Relaxed structures from a DFT study of interstitial O near the interface of SiO2 on Si3N4

They can include metastable forms and reference structures, such as a clean host or a free molecule. Learned potentials proposed many of the starting structures, and made any amorphous part.

A periodic cell (H11N81O76Si97, charge -2), relaxed in r2SCAN:
265
Lattice="11.3 0 0 0 11.3 0 0.0291 0.0511 25.4063" pbc="T T T"
O 6.315 10.148 0.132
Si 6.89 8.629 0.234
O 9.034 5.906 0.347
N 1.841 6.485 0.344
Si 3.236 9.74 0.318
O 10.54 10.587 0.31
N 10.743 7.867 0.402
Si 9.666 2.249 0.674
O 5.015 5.922 0.772
N 4.212 8.37 0.796
O 11.123 2.939 0.916
N 1.703 9.273 0.893
Si 1.191 2.005 1.052
Si 6.149 4.803 1.079
N 3.798 11.147 1.106
N 8.341 3.106 1.264
Si 3.508 3.83 1.327
Si 5.531 10.912 1.293
Si 10.039 6.627 1.399
N 6.293 1.041 1.612
O 2.597 2.529 1.651
N 5.119 3.513 1.718
N 9.287 0.864 1.791
N 6.65 7.959 1.805
Si 10.653 11.128 1.884
N 11.248 5.52 1.966
Si 1.571 6.139 1.971
Si 7.805 1.606 2.056
N 0.723 0.865 2.2
N 2.748 4.955 2.344
N 7.146 5.292 2.404
Si 5.055 8.406 2.368
Si 1.347 9.196 2.607
Si 5.548 2.155 2.738
Si 8.082 3.908 2.786
N 11.014 9.766 2.842
N 5.237 10.043 2.799
N 9.179 7.147 2.862
Si 3.79 11.014 2.924
Si 7.421 6.932 2.951
H 10.298 9.059 2.97
N 1.523 7.54 3.081
N 7.116 2.561 3.378
Si 11.031 4.63 3.425
H 3.637 6.867 3.43
N 2.428 10.168 3.563
N 4.345 1.259 3.65
N 0.913 3.414 3.716
N 9.546 3.885 3.69
N 4.417 7.462 3.654
Si 0.748 1.678 3.835
Si 2.423 4.214 3.869
H 9.787 1.945 4.126
N 10.486 1.264 4.387
Si 9.689 6.77 4.513
N 11.184 6.016 4.598
N 6.819 7.402 4.554
Si 1.377 6.903 4.741
N 2.429 5.633 4.751
N 1.988 1.124 4.912
N 3.462 3.486 5.014
N 8.459 5.612 5.024
H 7.581 2.513 5.094
Si 5.235 7.192 5.147
Si 3.563 1.817 5.172
Si 1.919 10.705 5.175
Si 9.123 4.131 5.424
Si 10.258 0.29 5.725
N 0.328 10.394 5.66
N 8.192 2.832 5.848
N 9.285 7.789 5.833
Si 7.799 6.873 5.893
Si 3.327 4.953 5.992
N 4.87 5.662 5.99
N 1.862 7.667 6.231
N 8.915 10.637 6.155
H 10.905 5.132 6.45
N 3.073 10.149 6.351
N 5.037 8.245 6.53
N 4.152 1.47 6.747
N 10.208 4.437 6.675
Si 3.347 8.506 6.829
Si 9.23 9.109 6.876
H 5.468 10.499 6.976
N 10.649 0.861 7.257
Si 4.203 11.128 7.27
N 6.865 0.994 7.402
Si 7.497 2.514 7.366
N 2.305 5.11 7.406
Si 5.81 5.262 7.402
N 7.009 6.564 7.358
Si 0.25 10.632 7.371
N 6.085 3.574 7.517
Si 7.854 10.999 7.571
N 7.63 9.202 7.652
Si 1.842 6.741 7.769
Si 6.314 8.146 7.822
N 10.67 9.272 7.955
Si 4.792 2.501 8.102
N 1.487 0.184 8.158
Si 10.249 3.825 8.245
N 0.569 3.136 8.284
Si 0.399 1.478 8.438
N 3.166 7.66 8.352
N 8.886 2.804 8.456
Si 2.007 3.953 8.67
N 4.921 5.514 8.83
N 3.329 2.998 8.945
N 0.569 6.915 8.937
N 3.956 10.899 8.994
N 8.674 11.235 9.089
Si 0.143 8.56 9.294
Si 4.306 6.965 9.448
Si 9.204 1.518 9.529
N 5.623 8.093 9.454
Si 2.329 11.017 9.539
N 5.29 1.914 9.62
H 5.229 4.877 9.555
N 10.198 4.877 9.604
N 10.85 1.263 9.945
N 1.532 9.521 9.894
Si 5.122 0.33 10.068
H 9.428 4.683 10.227
N 1.712 4.79 10.179
Si 0.253 5.702 10.21
N 6.38 10.559 10.341
N 2.049 1.126 10.609
Si 3.652 2.147 10.566
Si 7.929 11.185 10.603
N 10.772 8.584 10.881
Si 5.857 9.037 10.864
N 8.275 1.589 10.965
N 3.845 6.47 11.046
H 8.703 6.878 11.157
Si 0.466 0.906 11.333
O 4.329 0.751 11.442
Si 2.925 4.973 11.366
Si 1.016 9.187 11.48
N 3.676 3.458 11.767
Si 9.904 7.429 11.792
N 11.146 6.183 11.859
N 4.441 9.135 11.917
O 7.016 8.668 11.981
N 8.642 10.749 12.167
Si 3.701 7.627 12.316
N 0.756 10.663 12.267
Si 8.975 1.165 12.443
N 1.96 8.01 12.42
N 10.657 1.645 12.585
O 2.231 5.409 12.796
Si 1.119 6.575 12.944
O 5.609 4.729 12.977
Si 7.412 9.926 12.99
N 6.076 11.043 13.108
Si 4.519 3.526 13.287
N 9.599 8.099 13.343
Si 4.532 10.291 13.258
H 10.176 8.92 13.505
O 3.1 10.989 13.602
O 8.019 1.615 13.702
O 5.399 2.263 13.733
N 4.603 7.043 13.775
Si 1.515 10.71 13.782
Si 5.962 5.968 13.946
Si 6.488 1.134 14.001
O 7.421 6.74 13.966
Si 0.035 1.92 14.101
O 1.167 3.071 14.142
O 0.79 6.808 14.537
Si 8.397 7.938 14.539
O 0.791 0.579 14.611
O 3.569 3.76 14.649
O 1.206 9.412 14.692
N 7.58 9.442 14.654
N 4.829 9.569 14.877
O 10.251 2.295 15.234
Si 4.46 7.961 15.228
Si 2.201 3.277 15.383
O 6.129 5.178 15.373
Si 1.42 8.009 15.441
O 6.398 0.531 15.528
Si 6.27 10.187 15.6
O 2.968 7.73 15.789
O 9.104 7.764 15.992
O 2.383 1.85 16.209
O 1.457 4.324 16.445
O 5.525 7.423 16.37
Si 6.252 6.011 16.741
Si 10.232 1.997 16.809
O 10.405 5.724 16.851
O 0.77 8.164 16.917
O 8.737 1.537 17.147
O 6.162 9.936 17.231
O 0.055 0.93 17.25
Si 1.664 0.864 17.325
Si 9.25 6.779 17.253
Si 0.167 4.64 17.413
O 7.746 6.15 17.377
O 1.945 10.538 17.445
O 10.578 3.32 17.652
O 5.415 5.156 17.795
Si 1.204 9.218 18.081
O 4.668 2.78 18.351
Si 7.955 1.782 18.524
O 7.258 3.249 18.559
Si 5.832 10.751 18.588
O 4.37 0.139 18.735
O 6.818 0.698 18.713
O 2.246 1.535 18.695
Si 5.779 3.902 18.725
O 9.655 7.485 18.678
O 11.093 9.69 18.736
O 0.594 5.14 18.883
Si 3.81 1.62 19.094
O 2.098 8.396 19.195
Si 9.978 8.831 19.54
O 9.034 1.5 19.691
O 8.566 9.581 19.76
O 6.033 9.834 19.924
O 5.735 4.576 20.192
O 3.848 6.557 20.211
Si 0.743 4.979 20.481
Si 2.517 7.471 20.479
O 3.905 2.093 20.64
O 1.84 3.806 20.688
Si 7.372 9.838 20.841
O 1.33 6.437 20.938
O 10.605 8.731 21.049
Si 4.844 5.594 21.081
Si 8.975 0.984 21.221
O 10.661 4.543 21.272
Si 3.127 3.231 21.482
O 7.674 11.318 21.489
O 10.253 0.058 21.572
O 2.9 8.457 21.72
O 8.976 2.399 22.019
O 3.98 4.531 21.957
O 5.812 6.511 21.971
O 7.279 8.697 21.989
Si 10.85 9.955 22.119
O 1.131 10.26 22.344
Si 10.056 3.545 22.446
O 2.659 2.448 22.789
Si 6.825 7.393 22.868
O 11.302 2.678 22.978
Si 2.205 9.214 22.964
O 8.113 6.482 23.263
O 10.141 9.475 23.481
Si 1.42 2.932 23.677
O 9.344 4.325 23.676
O 1.466 4.614 23.744
O 1.295 8.158 23.795
O 3.697 6.54 23.984
O 3.229 9.849 24.061
Si 8.351 5.362 24.432
N 6.127 7.79 24.375
Si 2.56 5.504 24.579
H 9.577 1.825 24.703
O 1.527 1.863 24.889
O 6.935 4.769 25.001
Si 4.719 7.17 25.122
Si 9.985 9.273 25.078
O 3.373 4.235 25.179
O 8.46 8.893 25.324
Si 1.105 8.001 25.393

A periodic cell (H11N81O76Si97, charge -1, net moment 1 μB), relaxed in r2SCAN:
265
Lattice="11.3 0 0 0 11.3 0 0.0291 0.0511 25.4063" pbc="T T T"
O 6.32 10.144 0.13
Si 6.894 8.624 0.227
O 9.034 5.897 0.346
N 1.848 6.483 0.34
Si 3.239 9.738 0.311
O 10.547 10.58 0.311
N 10.749 7.863 0.403
Si 9.672 2.241 0.668
O 5.016 5.923 0.774
N 4.215 8.368 0.793
O 11.126 2.933 0.926
N 1.708 9.269 0.893
Si 1.197 2.001 1.047
Si 6.15 4.801 1.07
N 3.801 11.144 1.106
N 8.343 3.093 1.258
Si 3.512 3.827 1.32
Si 5.535 10.907 1.288
Si 10.045 6.618 1.387
N 6.298 1.034 1.612
O 2.6 2.529 1.653
N 5.122 3.509 1.715
N 9.297 0.858 1.797
N 6.652 7.957 1.804
Si 10.662 11.119 1.878
N 11.255 5.513 1.96
Si 1.578 6.136 1.963
Si 7.812 1.595 2.053
N 0.733 0.86 2.2
N 2.758 4.955 2.344
N 7.147 5.284 2.401
Si 5.057 8.404 2.36
Si 1.351 9.19 2.602
Si 5.553 2.153 2.727
Si 8.084 3.9 2.771
N 11.019 9.763 2.85
N 5.241 10.04 2.799
Si 7.423 6.926 2.937
N 9.182 7.128 2.86
Si 3.795 11.008 2.916
H 10.306 9.049 2.952
N 1.525 7.535 3.08
N 7.121 2.555 3.381
Si 11.041 4.617 3.409
H 3.651 6.855 3.428
N 4.352 1.256 3.648
N 2.432 10.163 3.564
N 0.925 3.408 3.717
N 9.554 3.868 3.678
N 4.42 7.465 3.655
Si 0.762 1.674 3.825
Si 2.433 4.213 3.863
H 9.794 1.92 4.08
N 10.5 1.268 4.388
Si 9.692 6.74 4.498
N 11.191 5.999 4.594
N 6.83 7.385 4.554
Si 1.379 6.898 4.732
N 2.431 5.629 4.752
N 1.996 1.122 4.92
N 3.471 3.486 5.018
N 8.464 5.582 5.034
H 7.543 2.542 5.082
Si 5.242 7.196 5.141
Si 3.574 1.817 5.157
Si 1.927 10.702 5.167
Si 9.138 4.099 5.402
Si 10.274 0.291 5.713
N 0.334 10.394 5.666
N 8.177 2.812 5.844
N 9.294 7.76 5.824
Si 7.803 6.847 5.887
Si 3.323 4.952 5.992
N 4.862 5.674 6.001
N 8.923 10.617 6.132
N 1.867 7.665 6.228
H 10.96 5.046 6.386
N 3.08 10.149 6.354
N 5.054 8.256 6.53
N 10.243 4.38 6.641
N 4.201 1.47 6.736
Si 3.356 8.501 6.826
Si 9.26 9.072 6.854
H 5.48 10.525 7.022
N 10.624 0.854 7.26
Si 4.185 11.129 7.28
Si 7.524 2.605 7.387
N 2.301 5.105 7.411
Si 5.803 5.278 7.402
N 7.017 6.561 7.361
Si 0.251 10.634 7.37
N 6.939 0.999 7.481
N 6.08 3.579 7.508
Si 7.909 10.934 7.536
N 7.658 9.186 7.654
Si 1.845 6.743 7.767
Si 6.319 8.139 7.824
N 10.658 9.283 7.96
Si 4.768 2.518 8.105
N 1.478 0.196 8.155
Si 10.268 3.847 8.235
N 0.563 3.128 8.313
N 3.174 7.657 8.348
Si 0.376 1.472 8.447
N 8.879 2.85 8.469
Si 2 3.957 8.68
N 4.926 5.512 8.839
N 0.576 6.927 8.936
N 3.319 2.988 8.952
N 3.932 10.911 8.997
N 8.58 0.034 9.073
Si 0.142 8.564 9.297
Si 4.309 6.968 9.453
N 5.629 8.1 9.454
Si 2.307 11.028 9.544
Si 9.184 1.583 9.565
N 5.331 1.909 9.577
H 5.263 4.897 9.572
N 10.208 4.893 9.588
N 10.814 1.228 9.946
N 1.522 9.531 9.893
Si 5.096 0.343 10.059
N 1.71 4.797 10.181
H 9.379 4.798 10.155
Si 0.256 5.718 10.214
N 6.353 10.573 10.336
N 2.016 1.144 10.606
Si 3.625 2.161 10.58
Si 7.871 11.239 10.636
N 10.764 8.593 10.878
Si 5.85 9.044 10.872
N 8.251 1.632 10.988
N 3.844 6.476 11.046
H 8.698 6.885 11.156
Si 0.444 0.901 11.349
O 4.308 0.793 11.42
Si 2.922 4.985 11.372
Si 1.012 9.19 11.484
N 3.672 3.47 11.764
Si 9.897 7.439 11.796
N 11.141 6.194 11.857
N 4.439 9.136 11.922
O 7.021 8.684 11.972
N 8.62 10.776 12.156
Si 3.698 7.627 12.324
N 0.75 10.666 12.268
N 1.955 8.013 12.414
Si 8.965 1.186 12.467
N 10.647 1.654 12.589
O 2.225 5.418 12.796
Si 1.112 6.583 12.949
O 5.601 4.734 12.973
Si 7.405 9.932 12.998
N 6.062 11.046 13.103
Si 4.513 3.533 13.294
N 9.588 8.112 13.341
Si 4.534 10.27 13.288
H 10.196 8.903 13.535
O 3.102 10.984 13.59
O 8.003 1.615 13.72
O 5.388 2.263 13.726
N 4.595 7.043 13.776
Si 1.516 10.712 13.786
Si 5.959 5.97 13.947
Si 6.468 1.133 14.014
O 7.413 6.752 13.951
Si 0.033 1.929 14.11
O 1.166 3.078 14.141
O 0.778 6.818 14.535
Si 8.39 7.94 14.543
O 0.79 0.584 14.603
O 3.562 3.767 14.647
O 1.209 9.411 14.687
N 7.574 9.449 14.656
N 4.828 9.559 14.891
O 10.243 2.295 15.233
Si 4.454 7.949 15.24
Si 2.197 3.281 15.39
O 6.137 5.177 15.367
O 6.377 0.525 15.533
Si 1.413 8.012 15.45
Si 6.266 10.181 15.622
O 2.96 7.722 15.791
O 9.1 7.763 15.989
O 2.379 1.851 16.205
O 1.453 4.328 16.445
O 5.526 7.413 16.369
Si 6.255 6.001 16.744
Si 10.226 1.998 16.813
O 10.408 5.73 16.848
O 0.761 8.173 16.919
O 8.732 1.534 17.145
O 0.054 0.934 17.244
O 6.159 9.927 17.245
Si 1.662 0.867 17.329
Si 9.251 6.78 17.256
Si 0.163 4.643 17.417
O 7.748 6.148 17.374
O 1.942 10.54 17.442
O 10.571 3.324 17.649
O 5.413 5.144 17.787
Si 1.201 9.225 18.087
O 4.668 2.772 18.347
Si 7.952 1.778 18.526
O 7.257 3.245 18.56
Si 5.827 10.748 18.603
O 4.365 0.134 18.74
O 6.815 0.693 18.712
O 2.244 1.538 18.695
Si 5.778 3.895 18.726
O 9.654 7.49 18.676
O 11.089 9.697 18.739
O 0.592 5.141 18.885
Si 3.809 1.618 19.096
O 2.097 8.398 19.194
Si 9.975 8.835 19.541
O 9.034 1.494 19.689
O 8.562 9.582 19.762
O 6.029 9.832 19.936
O 5.731 4.575 20.188
O 3.85 6.559 20.207
Si 0.744 4.98 20.483
Si 2.519 7.471 20.477
O 3.908 2.094 20.64
O 1.84 3.806 20.69
Si 7.372 9.838 20.847
O 1.332 6.438 20.939
O 10.605 8.731 21.048
Si 4.843 5.594 21.078
Si 8.974 0.983 21.221
O 10.662 4.545 21.275
Si 3.129 3.232 21.481
O 7.673 11.318 21.494
O 10.252 0.058 21.575
O 2.903 8.459 21.718
O 8.975 2.399 22.017
O 3.979 4.534 21.958
O 5.813 6.509 21.968
O 7.285 8.697 21.995
Si 10.851 9.956 22.116
O 1.131 10.261 22.345
Si 10.057 3.541 22.442
O 2.664 2.448 22.789
Si 6.83 7.388 22.862
O 11.301 2.672 22.977
Si 2.207 9.216 22.958
O 8.116 6.477 23.261
O 10.143 9.471 23.48
Si 1.42 2.927 23.67
O 9.349 4.315 23.68
O 1.465 4.61 23.746
O 1.3 8.158 23.792
O 3.701 6.538 23.981
O 3.231 9.849 24.06
Si 8.354 5.356 24.424
N 6.133 7.783 24.374
Si 2.563 5.5 24.569
H 9.588 1.809 24.701
O 1.528 1.861 24.887
O 6.938 4.763 24.999
Si 4.723 7.166 25.116
Si 9.989 9.268 25.073
O 3.379 4.234 25.176
O 8.467 8.888 25.335
Si 1.111 7.997 25.388

A periodic cell (H11N81O76Si97, charge -1, net moment 1 μB), relaxed in r2SCAN:
265
Lattice="11.3 0 0 0 11.3 0 0.0291 0.0511 25.4063" pbc="T T T"
O 6.332 10.147 0.117
Si 6.902 8.626 0.223
O 9.035 5.913 0.35
N 1.858 6.492 0.337
Si 3.248 9.745 0.305
O 10.553 10.582 0.31
N 10.759 7.869 0.402
Si 9.684 2.251 0.672
O 5.02 5.928 0.778
N 4.225 8.375 0.785
O 11.141 2.941 0.921
N 1.719 9.275 0.892
Si 1.208 2.005 1.046
Si 6.158 4.809 1.081
N 3.814 11.151 1.094
N 8.359 3.106 1.263
Si 3.523 3.835 1.318
Si 5.551 10.917 1.275
Si 10.053 6.628 1.389
N 6.312 1.044 1.601
O 2.61 2.536 1.651
N 5.132 3.516 1.716
N 9.309 0.866 1.797
N 6.663 7.96 1.799
Si 10.669 11.123 1.877
N 11.265 5.522 1.953
Si 1.586 6.145 1.96
Si 7.824 1.606 2.052
N 0.741 0.861 2.193
N 2.766 4.965 2.337
N 7.157 5.293 2.41
Si 5.069 8.413 2.35
Si 1.365 9.195 2.602
Si 5.568 2.158 2.724
Si 8.095 3.907 2.782
N 5.258 10.048 2.784
Si 7.438 6.937 2.94
N 9.195 7.143 2.862
N 11.035 9.77 2.851
Si 3.811 11.012 2.901
H 10.321 9.057 2.964
N 1.54 7.539 3.085
N 7.132 2.559 3.378
Si 11.051 4.622 3.4
H 3.671 6.863 3.428
N 4.36 1.255 3.629
N 2.456 10.162 3.559
N 0.931 3.407 3.705
N 9.568 3.882 3.679
N 4.432 7.485 3.652
Si 0.76 1.675 3.813
Si 2.438 4.213 3.847
H 9.788 1.909 4.126
N 10.509 1.255 4.393
Si 9.71 6.75 4.5
N 11.204 6.001 4.585
N 6.85 7.408 4.555
Si 1.39 6.893 4.734
N 2.425 5.613 4.76
N 1.997 1.123 4.896
N 3.507 3.491 4.971
N 8.483 5.6 5.034
Si 3.567 1.822 5.116
H 7.596 2.565 5.099
Si 5.259 7.232 5.136
Si 1.952 10.704 5.158
Si 9.173 4.129 5.411
Si 10.311 0.256 5.708
N 0.378 10.379 5.678
N 9.328 7.749 5.843
N 8.209 2.876 5.856
Si 7.823 6.864 5.889
Si 3.363 4.941 5.965
N 4.865 5.718 5.984
N 8.997 10.567 6.133
N 1.895 7.63 6.246
H 11.045 5.018 6.403
N 3.076 10.148 6.374
N 5.069 8.286 6.531
N 10.306 4.372 6.642
N 4.111 1.495 6.713
Si 3.37 8.496 6.835
Si 9.294 9.053 6.878
N 7.035 0.938 6.964
H 5.462 10.575 7.117
N 10.659 0.83 7.256
Si 4.151 11.166 7.291
Si 7.486 2.53 7.36
N 6.065 3.614 7.401
N 2.401 5.041 7.442
Si 5.815 5.3 7.372
N 7.026 6.576 7.359
Si 0.284 10.611 7.384
Si 7.94 10.944 7.506
N 7.681 9.183 7.652
Si 1.896 6.69 7.776
Si 6.335 8.156 7.824
Si 4.848 2.487 8.006
N 10.713 9.247 7.97
N 1.478 0.176 8.234
Si 10.299 3.797 8.222
N 0.644 3.091 8.317
N 8.888 2.813 8.448
N 3.198 7.64 8.357
Si 0.369 1.45 8.45
Si 2.107 3.884 8.711
N 4.958 5.511 8.839
N 5.96 1.595 8.884
N 0.624 6.878 8.952
N 3.921 10.996 9.028
N 3.47 2.889 9.094
N 8.591 11.302 9.066
Si 0.182 8.521 9.301
Si 4.332 6.958 9.461
N 5.626 8.112 9.46
Si 9.172 1.553 9.554
N 10.244 4.827 9.592
H 5.319 4.896 9.558
Si 2.32 10.998 9.606
Si 5.254 0.438 9.832
N 1.554 9.496 9.938
N 10.824 1.247 9.968
N 1.747 4.741 10.198
H 9.417 4.719 10.16
Si 0.279 5.665 10.213
N 6.341 10.582 10.37
Si 7.892 11.203 10.61
Si 3.354 2.193 10.745
N 2.017 1.059 10.79
N 10.764 8.559 10.866
Si 5.815 9.066 10.873
N 8.249 1.606 10.986
O 4.6 1.22 11.104
N 3.838 6.471 11.061
H 8.687 6.855 11.124
Si 0.363 0.858 11.4
Si 2.902 5.012 11.426
Si 0.986 9.164 11.507
Si 9.882 7.409 11.773
N 3.55 3.479 11.887
N 11.135 6.167 11.853
N 4.4 9.14 11.931
O 6.972 8.681 11.982
N 8.588 10.764 12.179
Si 3.675 7.626 12.334
N 0.676 10.623 12.308
N 1.935 8.009 12.439
Si 8.912 1.176 12.479
N 10.601 1.632 12.627
O 2.203 5.451 12.841
O 5.55 4.712 12.998
Si 1.072 6.595 12.972
Si 7.351 9.936 12.993
N 5.994 11.05 13.101
N 9.561 8.101 13.314
Si 4.507 10.23 13.322
Si 4.454 3.538 13.375
H 10.119 8.939 13.455
O 3.097 11.028 13.499
O 7.934 1.622 13.717
O 5.303 2.245 13.789
N 4.582 7.043 13.783
Si 1.519 10.714 13.786
Si 5.941 5.962 13.948
O 7.397 6.731 13.928
Si 6.408 1.125 14.028
Si 11.309 1.919 14.136
O 1.129 3.083 14.177
Si 8.361 7.931 14.52
O 0.802 0.586 14.608
O 0.724 6.846 14.552
N 7.518 9.43 14.648
O 3.522 3.799 14.726
O 1.306 9.424 14.721
N 4.765 9.549 14.925
O 10.212 2.265 15.255
Si 4.423 7.923 15.259
Si 2.15 3.29 15.438
O 6.128 5.177 15.371
O 6.342 0.502 15.543
Si 1.407 8.008 15.472
Si 6.229 10.16 15.641
O 2.94 7.649 15.819
O 9.063 7.754 15.97
O 2.347 1.858 16.239
O 5.513 7.41 16.376
O 1.407 4.335 16.483
Si 10.195 1.988 16.838
Si 6.237 5.996 16.753
O 10.374 5.736 16.86
O 0.74 8.191 16.929
O 8.704 1.51 17.163
O 0.032 0.935 17.274
Si 9.22 6.793 17.254
O 6.131 9.915 17.264
Si 1.639 0.87 17.363
Si 0.114 4.647 17.447
O 7.723 6.153 17.391
O 1.928 10.547 17.463
O 10.522 3.325 17.664
O 5.387 5.134 17.784
Si 1.185 9.232 18.104
O 4.645 2.764 18.346
Si 7.925 1.771 18.542
O 7.232 3.239 18.556
Si 5.803 10.74 18.623
O 6.787 0.688 18.728
O 2.224 1.537 18.728
Si 5.753 3.888 18.726
O 9.628 7.515 18.665
O 4.341 0.127 18.757
O 11.075 9.711 18.75
O 0.543 5.146 18.911
Si 3.794 1.615 19.113
O 2.082 8.397 19.2
Si 9.955 8.849 19.544
O 9.007 1.501 19.705
O 8.545 9.601 19.764
O 6.012 9.829 19.957
O 5.715 4.573 20.185
O 3.843 6.562 20.206
Si 0.732 4.985 20.505
Si 2.514 7.473 20.483
O 3.91 2.103 20.649
O 1.837 3.814 20.69
Si 7.362 9.842 20.86
O 1.328 6.442 20.951
O 10.587 8.733 21.048
Si 4.838 5.599 21.079
Si 8.961 0.986 21.237
O 10.657 4.547 21.3
Si 3.126 3.242 21.486
O 7.66 11.321 21.511
O 10.243 0.059 21.574
O 2.906 8.464 21.716
O 8.972 2.399 22.035
O 3.974 4.543 21.964
O 5.818 6.512 21.96
O 7.293 8.693 21.998
Si 10.846 9.958 22.115
O 1.129 10.262 22.331
Si 10.055 3.539 22.464
O 2.662 2.451 22.789
Si 6.835 7.383 22.863
O 11.303 2.669 22.986
Si 2.207 9.224 22.955
O 8.119 6.467 23.257
O 10.146 9.475 23.481
Si 1.423 2.929 23.677
O 9.354 4.313 23.703
O 1.468 4.612 23.748
O 1.303 8.166 23.79
O 3.708 6.54 23.977
O 3.232 9.859 24.052
Si 8.357 5.359 24.435
N 6.139 7.781 24.372
Si 2.569 5.504 24.569
H 9.597 1.816 24.706
O 1.541 1.858 24.888
O 6.94 4.77 25.007
Si 4.729 7.167 25.115
Si 9.995 9.271 25.074
O 3.386 4.237 25.172
O 8.474 8.886 25.328
Si 1.119 8.005 25.387
